Relaxed structures from a DFT study of interstitial Si near the interface of SiO2 on Si3N4

They can include metastable forms and reference structures, such as a clean host or a free molecule. Learned potentials proposed many of the starting structures, and made any amorphous part.

A periodic cell (H11N81O75Si98, charge +4), relaxed in r2SCAN:
265
Lattice="11.3 0 0 0 11.3 0 0.0291 0.0511 25.4063" pbc="T T T"
O 8.415 8.728 0.056
O 6.318 10.078 0.166
Si 6.857 8.548 0.265
Si 3.197 9.694 0.292
O 10.467 10.52 0.264
O 9.058 5.775 0.437
N 1.798 6.455 0.387
N 10.719 7.822 0.467
Si 9.582 2.17 0.664
O 4.929 5.884 0.801
N 4.171 8.332 0.834
N 1.653 9.258 0.873
Si 6.102 4.793 1.03
Si 1.213 1.959 1.078
N 3.75 11.108 1.1
N 8.223 2.984 1.19
O 10.982 3.01 1.251
Si 3.501 3.863 1.305
Si 5.479 10.837 1.27
Si 10.013 6.598 1.446
N 6.216 0.977 1.586
O 2.566 2.559 1.685
N 5.088 3.486 1.698
N 9.254 0.81 1.81
Si 10.6 11.031 1.8
N 6.61 7.893 1.879
Si 7.724 1.496 2.03
Si 1.562 6.144 2.002
N 11.247 5.531 2.127
N 0.663 0.804 2.161
N 2.756 4.972 2.413
N 7.099 5.221 2.392
Si 5.007 8.366 2.388
Si 1.298 9.214 2.549
Si 5.487 2.109 2.68
Si 7.95 3.799 2.689
Si 10.893 3.99 2.668
N 10.961 9.742 2.848
N 5.188 10.003 2.822
H 10.258 9.015 2.941
Si 3.754 10.974 2.885
Si 7.411 6.837 2.954
N 9.186 7.036 2.983
N 1.504 7.558 3.075
N 7.053 2.47 3.374
H 3.954 6.572 3.366
N 9.454 3.786 3.53
N 2.372 10.162 3.525
N 4.281 1.244 3.614
N 0.821 3.272 3.629
N 4.354 7.436 3.735
H 9.691 1.372 3.801
Si 0.715 1.528 3.805
Si 2.28 4.12 3.78
N 10.459 1.234 4.441
Si 9.719 6.809 4.647
N 6.838 7.025 4.601
Si 1.502 7.161 4.719
N 2.038 5.47 4.846
N 1.953 1.104 4.92
N 3.341 3.492 4.968
Si 3.532 1.816 5.095
H 7.53 2.416 5.144
Si 1.931 10.667 5.131
N 11.271 6.521 5.21
Si 5.269 7.171 5.181
Si 9.197 3.884 5.25
N 8.801 5.487 5.387
N 0.357 10.34 5.672
Si 10.286 0.253 5.783
N 9.076 7.887 5.825
N 8.168 2.702 5.905
Si 3.301 4.923 5.926
Si 0.627 5.158 5.949
Si 7.823 6.712 5.979
N 4.769 5.669 6.075
N 2.143 7.737 6.186
N 3.167 10.168 6.235
H 11.151 2.983 6.254
N 10.709 3.914 6.261
N 8.908 10.708 6.303
H 5.619 10.707 6.424
N 5.202 8.282 6.534
N 4.203 1.564 6.658
Si 3.539 8.582 6.834
Si 9.256 9.113 6.935
Si 4.352 11.172 6.978
N 10.819 0.903 7.241
N 1.95 5.188 7.261
N 7.006 6.504 7.439
Si 0.398 10.641 7.367
Si 7.499 2.51 7.492
Si 5.775 5.262 7.487
N 6.091 3.557 7.584
Si 1.884 6.971 7.791
N 7.73 9.194 7.839
Si 7.991 10.935 7.798
N 6.819 0.924 7.906
Si 6.405 8.136 7.913
N 10.757 9.33 7.953
N 1.669 0.206 8.135
Si 4.697 2.574 8.065
N 0.603 3.138 8.326
Si 10.319 3.78 8.264
N 3.287 7.702 8.342
N 8.977 2.77 8.44
Si 0.553 1.449 8.46
Si 1.93 4.083 8.705
N 4.254 10.871 8.691
N 3.292 3.186 8.812
N 4.872 5.527 8.884
N 0.635 7.088 8.93
N 8.899 11.241 9.203
Si 5.687 0.416 9.257
Si 0.239 8.729 9.345
N 10.261 5.04 9.361
Si 4.367 7.026 9.526
N 5.682 8.146 9.502
Si 2.63 11.003 9.456
Si 9.406 1.526 9.631
H 5.197 4.928 9.639
H 9.328 5.329 9.64
N 5.092 1.915 9.671
N 1.72 9.596 9.88
N 11.088 1.287 9.986
N 1.711 4.921 10.151
Si 0.272 5.867 10.18
N 6.494 10.689 10.291
Si 3.579 2.361 10.417
N 2.419 1.068 10.62
Si 8.068 11.236 10.714
N 10.909 8.771 10.914
Si 5.898 9.183 10.889
N 8.433 1.657 10.994
H 8.802 7.14 10.986
N 3.874 6.525 11.075
Si 0.637 0.91 11.428
Si 2.932 5.069 11.395
Si 1.201 9.265 11.501
N 3.671 3.527 11.694
N 11.151 6.319 11.791
Si 9.951 7.621 11.774
O 7.091 8.802 11.937
N 4.481 9.219 11.915
N 0.994 10.739 12.286
N 8.723 10.83 12.252
Si 3.78 7.687 12.363
N 2.039 8.036 12.387
Si 9.079 1.249 12.53
N 10.789 1.66 12.607
O 2.179 5.432 12.782
O 5.594 4.787 12.923
Si 1.13 6.657 12.945
Si 7.465 9.99 13.045
N 6.108 11.106 13.036
Si 4.54 3.578 13.282
N 9.601 8.206 13.329
Si 4.63 10.294 13.348
O 3.283 11.188 13.527
O 5.407 2.269 13.568
H 10.212 8.98 13.578
O 8.036 1.702 13.698
N 4.647 7.09 13.771
Si 1.728 10.8 13.84
Si 6.009 5.996 13.931
O 7.447 6.797 13.887
Si 6.506 1.187 13.986
Si 0.119 1.936 14.169
O 1.224 3.1 14.182
O 0.806 6.931 14.507
Si 8.405 7.968 14.549
O 0.893 0.591 14.639
O 3.606 3.781 14.618
O 1.549 9.447 14.661
N 7.58 9.483 14.678
N 4.855 9.576 14.911
O 10.254 2.236 15.216
O 6.19 5.181 15.325
Si 4.512 7.948 15.28
Si 2.259 3.308 15.438
O 6.382 0.564 15.488
Si 1.521 8.053 15.475
Si 6.286 10.222 15.671
O 3.037 7.644 15.843
O 9.131 7.775 15.967
O 2.437 1.883 16.243
O 5.635 7.414 16.343
O 1.528 4.376 16.457
Si 6.331 5.976 16.731
Si 10.233 2.014 16.82
O 10.517 5.805 16.832
O 0.789 8.278 16.88
O 8.744 1.552 17.167
Si 9.309 6.792 17.241
O 0.085 0.98 17.255
O 7.831 6.106 17.331
O 6.14 9.973 17.267
Si 1.689 0.916 17.381
Si 0.215 4.673 17.411
O 1.97 10.592 17.485
O 10.579 3.379 17.579
O 5.476 5.129 17.766
Si 1.204 9.281 18.104
O 4.677 2.79 18.412
Si 7.967 1.779 18.557
O 7.281 3.247 18.616
Si 5.812 10.773 18.649
O 6.827 0.695 18.737
O 2.246 1.598 18.744
O 9.669 7.517 18.66
O 11.081 9.735 18.743
O 4.357 0.161 18.8
Si 5.804 3.904 18.754
O 0.631 5.109 18.901
Si 3.809 1.646 19.158
O 2.075 8.401 19.189
Si 9.973 8.855 19.534
O 9.053 1.468 19.716
O 8.554 9.576 19.805
O 6.01 9.816 19.952
O 5.721 4.601 20.208
O 3.837 6.572 20.238
Si 0.714 4.988 20.5
Si 2.49 7.47 20.464
O 3.877 2.101 20.715
O 1.771 3.799 20.819
Si 7.346 9.834 20.864
O 1.306 6.443 20.953
O 10.617 8.741 21.042
Si 4.824 5.598 21.096
Si 8.921 0.976 21.246
O 10.59 4.585 21.26
Si 3.108 3.243 21.54
O 7.622 11.316 21.517
O 10.184 0.061 21.691
O 2.853 8.465 21.716
O 8.885 2.411 22.03
O 3.955 4.552 22.001
O 5.804 6.479 22.03
O 7.252 8.706 22.044
Si 10.793 9.937 22.133
Si 9.975 3.56 22.381
O 1.057 10.258 22.457
O 2.642 2.494 22.899
O 11.228 2.683 22.908
Si 6.817 7.385 22.873
Si 2.154 9.188 22.951
O 8.135 6.529 23.345
O 10.064 9.349 23.475
Si 1.314 2.994 23.607
O 9.328 4.294 23.707
O 1.346 4.662 23.766
O 1.268 8.096 23.804
O 3.637 6.542 24.002
O 3.203 9.787 24.069
Si 8.359 5.354 24.433
N 6.104 7.73 24.42
Si 2.488 5.512 24.548
H 9.882 1.805 24.708
O 1.246 2.003 24.926
O 6.922 4.787 25.01
Si 9.925 9.176 25.047
Si 4.675 7.143 25.116
O 3.273 4.234 25.186
Si 1.063 7.962 25.381

A periodic cell (H11N81O75Si98, charge +2), relaxed in r2SCAN:
265
Lattice="11.3 0 0 0 11.3 0 0.0291 0.0511 25.4063" pbc="T T T"
O 6.292 10.149 0.136
O 9.11 5.691 0.242
Si 6.829 8.618 0.2
N 10.695 7.843 0.304
Si 3.182 9.725 0.302
O 10.449 10.533 0.268
N 1.778 6.471 0.357
Si 9.537 2.129 0.599
O 4.91 5.924 0.759
N 4.151 8.359 0.809
N 1.635 9.268 0.866
Si 1.234 1.844 1.005
Si 6.041 4.803 1.007
N 8.208 2.981 1.145
O 11.003 2.974 1.07
N 3.736 11.133 1.105
Si 9.979 6.613 1.22
Si 3.457 3.798 1.286
Si 5.467 10.881 1.283
O 2.598 2.439 1.548
N 6.218 1.001 1.653
N 5.063 3.49 1.689
N 9.228 0.81 1.765
N 6.604 7.965 1.798
Si 10.565 11.021 1.83
Si 1.608 6.192 2.001
N 0.636 0.777 2.137
Si 7.732 1.535 2.059
N 11.234 5.623 2.093
N 2.649 4.88 2.325
N 7.033 5.265 2.341
Si 10.989 3.962 2.431
Si 5.004 8.389 2.363
Si 7.966 3.879 2.613
Si 1.296 9.196 2.567
Si 5.497 2.155 2.732
N 9.123 6.987 2.702
N 10.949 9.705 2.83
N 5.178 10.024 2.805
Si 7.387 6.896 2.855
Si 3.744 11.002 2.911
N 1.531 7.564 3.083
H 10.271 8.991 3.07
N 9.524 4.185 3.197
N 7.104 2.558 3.379
N 0.824 3.251 3.482
H 3.741 6.749 3.486
N 2.365 10.169 3.527
N 4.282 1.269 3.645
N 4.457 7.431 3.696
Si 0.677 1.543 3.795
Si 2.228 4.196 3.844
Si 9.895 5.858 3.759
H 9.658 1.753 4.131
N 10.409 1.128 4.38
N 6.923 7.205 4.545
N 2.272 5.623 4.717
Si 1.394 7.024 4.752
N 1.919 1.09 4.894
N 11.104 6.411 4.876
N 3.269 3.494 4.998
Si 3.475 1.845 5.12
Si 1.894 10.663 5.143
N 8.838 5.486 5.187
Si 5.295 7.145 5.176
H 7.528 2.65 5.277
H 10.561 3.416 5.313
N 0.33 10.354 5.719
Si 10.263 0.228 5.799
Si 9.342 3.927 5.903
Si 3.223 4.977 5.941
Si 7.87 6.766 5.876
N 4.805 5.623 5.986
N 8.141 2.75 6.095
N 1.953 7.711 6.238
Si 10.17 6.24 6.28
N 3.106 10.142 6.258
N 9.269 7.64 6.419
N 8.91 10.617 6.352
N 5.12 8.25 6.538
H 5.572 10.687 6.451
N 4.151 1.541 6.681
Si 3.422 8.526 6.833
Si 4.298 11.148 6.995
N 9.939 4.891 7.242
Si 9.271 9.108 7.189
N 10.743 0.887 7.278
N 6.971 6.489 7.302
N 2.266 5.182 7.388
Si 5.739 5.251 7.418
Si 0.372 10.676 7.427
N 6.023 3.538 7.642
Si 7.449 2.524 7.653
Si 1.879 6.808 7.794
Si 7.936 10.935 7.809
Si 6.357 8.099 7.875
N 7.648 9.209 7.893
N 6.777 0.911 7.959
Si 4.632 2.552 8.105
N 10.788 9.355 8.079
N 1.628 0.267 8.18
N 0.495 3.244 8.302
Si 0.495 1.554 8.418
N 3.212 7.704 8.366
N 8.931 2.77 8.606
Si 10.203 3.937 8.592
Si 1.927 4.093 8.667
N 4.217 10.863 8.716
N 3.209 3.071 8.888
N 4.892 5.539 8.856
N 0.564 6.948 8.952
N 8.869 11.211 9.223
Si 5.649 0.392 9.289
Si 0.288 8.629 9.387
Si 4.334 7.014 9.494
N 5.659 8.124 9.487
Si 2.598 11.002 9.469
H 5.291 4.973 9.599
Si 9.405 1.486 9.666
N 5.078 1.89 9.723
N 1.739 9.56 9.911
N 11.094 1.3 9.995
N 10.231 4.86 9.991
N 1.762 4.88 10.204
N 6.468 10.672 10.332
Si 0.308 5.786 10.351
Si 3.557 2.32 10.455
N 2.418 1.012 10.706
Si 8.051 11.2 10.732
H 9.648 4.608 10.775
Si 5.904 9.142 10.869
N 10.963 8.692 10.965
N 8.438 1.6 11.052
N 3.913 6.509 11.079
H 8.858 7.059 11.156
Si 0.664 0.876 11.412
Si 2.983 5.043 11.406
Si 1.237 9.232 11.532
N 3.708 3.494 11.736
Si 10.027 7.572 11.876
O 7.088 8.755 11.944
N 4.508 9.196 11.93
N 11.248 6.308 11.964
N 0.983 10.7 12.319
N 8.738 10.759 12.261
Si 3.826 7.66 12.365
N 2.106 8.041 12.461
Si 9.11 1.169 12.553
N 10.808 1.615 12.62
O 2.301 5.436 12.837
O 5.654 4.766 12.939
Si 1.239 6.647 13.032
Si 7.469 9.943 13.042
N 6.128 11.08 13.064
Si 4.59 3.556 13.28
Si 4.641 10.273 13.339
N 9.664 8.207 13.414
O 3.297 11.169 13.544
O 5.477 2.263 13.599
H 10.249 9.002 13.65
O 8.097 1.62 13.756
N 4.702 7.067 13.791
Si 1.739 10.779 13.85
Si 6.06 5.976 13.942
O 7.505 6.774 13.926
Si 6.547 1.154 14.006
O 1.303 3.062 14.136
Si 0.166 1.924 14.15
O 3.674 3.756 14.644
O 0.907 6.9 14.596
Si 8.44 7.967 14.585
O 0.912 0.576 14.664
O 1.584 9.451 14.727
N 7.589 9.462 14.691
N 4.866 9.561 14.913
O 10.339 2.316 15.215
O 6.24 5.157 15.34
Si 4.564 7.932 15.284
Si 2.304 3.29 15.41
O 6.394 0.545 15.517
Si 1.593 8.052 15.524
Si 6.294 10.203 15.661
O 3.107 7.65 15.907
O 9.12 7.793 16.033
O 2.457 1.876 16.247
O 5.699 7.407 16.346
O 1.547 4.356 16.42
Si 6.37 5.963 16.734
Si 10.263 2.049 16.803
O 10.53 5.783 16.802
O 0.836 8.254 16.92
O 8.745 1.62 17.08
O 0.082 0.982 17.252
Si 9.332 6.764 17.256
O 6.133 9.944 17.261
Si 1.689 0.92 17.371
Si 0.253 4.675 17.384
O 7.862 6.063 17.364
O 1.972 10.601 17.498
O 10.625 3.381 17.618
O 5.486 5.139 17.768
Si 1.214 9.29 18.118
O 4.677 2.797 18.394
Si 7.97 1.783 18.478
O 7.281 3.246 18.605
Si 5.813 10.776 18.617
O 6.832 0.698 18.658
O 2.244 1.603 18.739
Si 5.805 3.906 18.745
O 9.722 7.459 18.683
O 11.073 9.73 18.726
O 4.362 0.171 18.784
O 0.692 5.157 18.856
Si 3.809 1.653 19.142
O 2.084 8.442 19.224
Si 9.991 8.824 19.524
O 9.083 1.421 19.592
O 8.556 9.52 19.764
O 6.018 9.839 19.931
O 5.722 4.596 20.202
O 3.821 6.556 20.192
Si 0.738 5.006 20.456
Si 2.503 7.481 20.471
O 3.888 2.108 20.697
O 1.789 3.811 20.766
Si 7.363 9.824 20.827
O 1.313 6.456 20.949
O 10.643 8.731 21.024
Si 8.975 0.957 21.13
Si 4.809 5.6 21.07
O 10.605 4.588 21.179
O 10.264 0.073 21.547
Si 3.105 3.247 21.518
O 7.683 11.306 21.45
O 2.909 8.46 21.721
O 8.918 2.395 21.882
O 3.95 4.554 21.981
O 5.758 6.522 21.98
O 7.244 8.719 22.012
Si 10.848 9.966 22.07
Si 9.974 3.553 22.286
O 1.116 10.275 22.372
Si 6.772 7.41 22.843
O 2.626 2.488 22.858
O 11.22 2.702 22.86
Si 2.194 9.214 22.936
O 8.066 6.511 23.269
O 10.08 9.473 23.413
O 9.219 4.257 23.547
Si 1.302 2.963 23.598
O 1.34 4.627 23.788
O 1.283 8.142 23.765
O 3.614 6.547 23.975
O 3.205 9.835 24.066
Si 8.284 5.307 24.325
N 6.057 7.786 24.367
H 9.781 1.773 24.63
Si 2.491 5.499 24.557
O 1.232 1.882 24.84
O 6.865 4.78 24.967
Si 9.91 9.236 24.978
Si 4.646 7.175 25.091
O 3.31 4.23 25.155
Si 1.068 7.99 25.344
O 8.411 8.813 25.311

A periodic cell (H11N81O75Si98, charge +1, net moment 1 μB), relaxed in r2SCAN:
265
Lattice="11.3 0 0 0 11.3 0 0.0291 0.0511 25.4063" pbc="T T T"
Si 6.856 8.612 0.218
O 6.32 10.146 0.151
O 9.099 5.724 0.251
N 1.876 6.504 0.331
N 10.723 7.824 0.315
Si 3.205 9.722 0.309
O 10.469 10.524 0.273
Si 9.538 2.121 0.612
O 4.933 5.92 0.751
N 4.184 8.362 0.807
N 1.656 9.269 0.864
Si 1.228 1.845 1.009
Si 6.064 4.799 1.012
O 11.016 2.94 1.065
N 3.758 11.128 1.109
N 8.216 2.98 1.163
Si 3.479 3.783 1.274
Si 10.022 6.579 1.254
Si 5.489 10.875 1.298
O 2.61 2.429 1.523
N 6.236 0.994 1.67
N 5.084 3.477 1.679
N 9.232 0.796 1.766
N 6.635 7.963 1.811
Si 10.575 11.015 1.838
N 0.012 5.571 1.939
Si 1.637 6.169 1.959
N 0.649 0.764 2.141
Si 7.747 1.538 2.078
N 2.687 4.871 2.312
N 7.04 5.268 2.345
Si 11.023 3.981 2.406
Si 5.032 8.381 2.37
Si 7.979 3.889 2.645
Si 1.302 9.18 2.564
Si 5.511 2.152 2.74
N 9.157 6.95 2.736
N 10.957 9.695 2.833
N 5.19 10.018 2.815
Si 7.412 6.894 2.891
Si 3.753 10.993 2.915
N 1.506 7.535 3.053
H 10.282 8.971 3.059
N 9.562 4.182 3.156
N 7.114 2.557 3.394
N 0.847 3.242 3.459
H 3.741 6.765 3.51
N 2.371 10.154 3.527
N 4.288 1.265 3.645
N 4.486 7.423 3.696
Si 0.68 1.545 3.794
Si 2.246 4.187 3.828
Si 9.757 5.802 3.901
H 9.693 1.826 4.194
N 10.41 1.14 4.383
N 6.963 7.262 4.58
N 2.263 5.612 4.697
Si 1.325 6.975 4.708
N 1.924 1.084 4.89
N 11.044 6.323 4.899
N 3.282 3.493 4.995
Si 3.477 1.843 5.118
N 8.562 5.328 5.064
Si 1.889 10.657 5.14
Si 5.335 7.153 5.177
H 7.543 2.637 5.305
H 10.518 3.47 5.311
N 0.323 10.362 5.72
Si 10.251 0.228 5.795
Si 9.29 3.987 5.893
Si 3.219 4.988 5.93
Si 7.932 6.684 5.899
N 4.805 5.627 5.976
N 8.168 2.708 6.114
N 1.943 7.717 6.155
N 3.095 10.14 6.26
N 8.912 10.59 6.347
N 9.322 7.561 6.448
N 5.108 8.246 6.542
H 5.561 10.676 6.465
Si 10.571 6.381 6.592
N 4.145 1.533 6.682
Si 3.399 8.505 6.795
Si 4.283 11.139 6.999
N 9.866 4.938 7.221
Si 9.263 9.06 7.163
N 10.717 0.878 7.286
N 6.97 6.481 7.314
N 2.248 5.185 7.376
Si 5.734 5.251 7.408
Si 0.356 10.672 7.429
Si 7.445 2.512 7.648
N 6.017 3.534 7.64
Si 1.753 6.815 7.714
Si 7.941 10.914 7.805
Si 6.346 8.084 7.86
N 7.649 9.188 7.892
N 6.776 0.894 7.963
Si 4.622 2.555 8.095
N 10.788 9.337 8.08
N 1.607 0.272 8.185
N 0.466 3.256 8.28
N 3.13 7.694 8.317
Si 0.472 1.565 8.41
N 8.909 2.776 8.621
Si 10.164 3.959 8.555
Si 1.907 4.096 8.652
N 4.2 10.869 8.724
N 4.856 5.546 8.833
N 3.191 3.071 8.877
N 0.57 6.961 9.051
N 8.866 11.21 9.226
Si 5.64 0.394 9.282
Si 4.266 7.025 9.444
Si 0.276 8.64 9.414
N 5.607 8.131 9.466
Si 2.584 11.01 9.468
H 5.274 5.013 9.59
Si 9.391 1.494 9.666
N 5.067 1.893 9.718
N 1.726 9.575 9.932
N 11.083 1.315 9.999
N 10.22 4.848 9.984
N 1.733 4.846 10.213
N 6.453 10.669 10.332
Si 3.544 2.327 10.441
Si 0.289 5.768 10.372
N 2.408 1.02 10.711
H 9.583 4.627 10.734
Si 8.039 11.195 10.724
Si 5.875 9.137 10.849
N 10.947 8.716 10.995
N 8.423 1.594 11.056
N 3.873 6.521 11.052
H 8.85 7.071 11.16
Si 0.657 0.886 11.407
Si 2.962 5.045 11.392
Si 1.224 9.246 11.548
N 3.701 3.5 11.73
Si 10.019 7.578 11.883
O 7.055 8.749 11.938
N 4.486 9.2 11.926
N 11.226 6.303 11.984
Si 3.805 7.661 12.347
N 0.975 10.716 12.332
N 8.719 10.751 12.26
N 2.09 8.049 12.478
Si 9.095 1.16 12.551
N 10.791 1.613 12.626
O 2.292 5.442 12.833
O 5.653 4.768 12.931
Si 1.225 6.648 13.034
Si 7.444 9.939 13.029
N 6.108 11.081 13.063
Si 4.581 3.56 13.265
Si 4.622 10.273 13.333
N 9.654 8.211 13.423
O 5.467 2.27 13.599
H 10.223 9.024 13.642
O 3.286 11.176 13.56
O 8.085 1.611 13.761
N 4.694 7.066 13.777
Si 6.053 5.979 13.931
O 7.499 6.776 13.93
Si 1.727 10.789 13.859
Si 6.532 1.153 14.002
Si 0.151 1.927 14.149
O 1.291 3.063 14.134
O 3.665 3.763 14.635
O 0.898 6.9 14.603
Si 8.428 7.975 14.586
O 0.9 0.585 14.679
O 1.57 9.461 14.739
N 7.57 9.464 14.684
N 4.85 9.561 14.91
O 10.332 2.328 15.221
O 6.232 5.158 15.332
Si 4.554 7.93 15.27
Si 2.297 3.297 15.401
O 6.375 0.547 15.515
Si 1.586 8.055 15.522
Si 6.277 10.205 15.655
O 3.101 7.647 15.899
O 9.106 7.807 16.04
O 2.457 1.887 16.246
O 5.688 7.407 16.338
O 1.538 4.361 16.416
Si 6.364 5.965 16.725
Si 10.263 2.058 16.808
O 10.523 5.794 16.805
O 0.839 8.255 16.926
O 8.749 1.619 17.089
O 0.085 0.997 17.261
Si 9.323 6.775 17.258
O 6.128 9.946 17.258
Si 1.692 0.928 17.368
Si 0.248 4.686 17.384
O 7.855 6.068 17.36
O 1.972 10.608 17.497
O 10.616 3.394 17.622
O 5.485 5.137 17.76
Si 1.22 9.294 18.119
O 4.686 2.798 18.391
Si 7.975 1.785 18.487
O 7.286 3.248 18.608
Si 5.819 10.776 18.617
O 6.836 0.7 18.659
O 2.253 1.606 18.737
Si 5.81 3.91 18.743
O 9.715 7.47 18.685
O 11.079 9.733 18.727
O 4.368 0.172 18.786
O 0.692 5.166 18.854
Si 3.817 1.656 19.141
O 2.095 8.451 19.223
Si 9.995 8.832 19.529
O 9.086 1.425 19.603
O 8.563 9.537 19.764
O 6.027 9.843 19.933
O 5.73 4.606 20.196
O 3.83 6.565 20.192
Si 0.748 5.012 20.456
Si 2.514 7.491 20.474
O 3.9 2.115 20.693
O 1.808 3.822 20.751
Si 7.372 9.832 20.833
O 1.323 6.464 20.944
O 10.648 8.735 21.026
Si 8.985 0.963 21.145
Si 4.823 5.612 21.072
O 10.619 4.592 21.181
Si 3.115 3.254 21.517
O 7.686 11.317 21.454
O 10.267 0.07 21.556
O 2.921 8.471 21.718
O 8.937 2.403 21.891
O 3.965 4.559 21.975
O 5.778 6.537 21.967
O 7.262 8.723 22.012
Si 10.859 9.964 22.084
Si 9.993 3.563 22.302
O 1.13 10.28 22.363
O 2.637 2.489 22.848
O 11.245 2.713 22.86
Si 6.792 7.412 22.851
Si 2.207 9.221 22.942
O 8.081 6.503 23.256
O 10.103 9.463 23.424
Si 1.323 2.967 23.611
O 9.244 4.269 23.558
O 1.374 4.633 23.782
O 1.291 8.15 23.758
O 3.668 6.539 23.944
O 3.222 9.837 24.067
Si 8.299 5.316 24.34
N 6.084 7.79 24.372
Si 2.54 5.502 24.543
H 9.764 1.769 24.637
O 1.251 1.875 24.836
O 6.879 4.773 24.961
Si 9.938 9.217 24.995
O 3.344 4.222 25.139
Si 4.67 7.174 25.091
Si 1.095 7.988 25.344
O 8.434 8.809 25.306
